Crystal record: AgCu2AlTe4 (I-42m)

AgCu2AlTe4 was built from AgZn2AlTe4 (I-42m; itself a constructed crystal) by replacing Zn by Cu.

How was it computed?
We optimised the atoms and lattice with plane-wave r2SCAN in our DFT code, keeping the symmetry. For comparison we relaxed it with the hybrid HSE06 (our DFT code), PBEsol (our DFT code) and the machine-learned potential MACE-MPA-0.

Computing times, on virtual CPUs of a shared AMD EPYC server
Method | k-points | One run
r2SCAN (our DFT code) | 9×9×9 | 3.7 min on 1 CPU
PBEsol (our DFT code) | 9×9×9 | 2.6 min on 1 CPU
MS-PBEl (VASP) | 9×9×9 | not given
r2SCAN+rVV10 (our DFT code) | 9×9×9 | 2.3 min on 1 CPU
HSE06 (our DFT code) | 9×9×9 | 2.1 min on 16 CPUs
HSE06 (VASP) | 5×5×5 | not given
MACE-MPA-0 | n/a | under 1 s on 1 CPU
One run is the wall time to compute the 8-atom cell from scratch, at fixed geometry with those k-points, plus any analysis of its bands, orbitals and charges, which differs between methods.

HSE06 tends to make a metal's bands too wide and its moments too large, so a GGA is often nearer to measurement. The density of states is a broadened average over interpolated bands, and can be 20% or more from the value at the Fermi level itself.

What does the calculation predict?
Property | r2SCAN | HSE06 | PBEsol | MACE-MPA-0
Formation energy (eV/atom) | −0.223 | −0.238 | −0.122 | −0.208
Volume per atom (Å³) | 27.67 | 27.85 | 26.89 | 28.57
Bulk modulus (GPa) | 54 | n/a | 58 | 45
Density of states at E_F (states/eV per atom) | 0.64 | 0.55 | 0.61 | n/a
Shear modulus (GPa) | 10 | n/a | 9 | 11
Highest phonon at Γ (cm⁻¹) | n/a | n/a | 304 | 281

It has no band gap in r2SCAN, and the states at the Fermi level are mainly Te p and Cu d. It has none in HSE06 either.

What is known of its stability?
At 0 K, PBEsol finds no imaginary vibration at the zone centre.

Where are the atoms?
The crystal is tetragonal (I-42m). Its primitive cell in POSCAR format:
AgCu2AlTe4
1.0
-3.0472 3.0472 5.9598
3.0472 -3.0472 5.9598
3.0472 3.0472 -5.9598
Al Cu Ag Te
1 2 1 4
Direct
0.5 0.5 0
0.25 0.75 0.5
0.75 0.25 0.5
0 0 0
0.1233 0.6081 0
0.3919 0.3919 0.5152
0.6081 0.1233 0
0.8767 0.8767 0.4848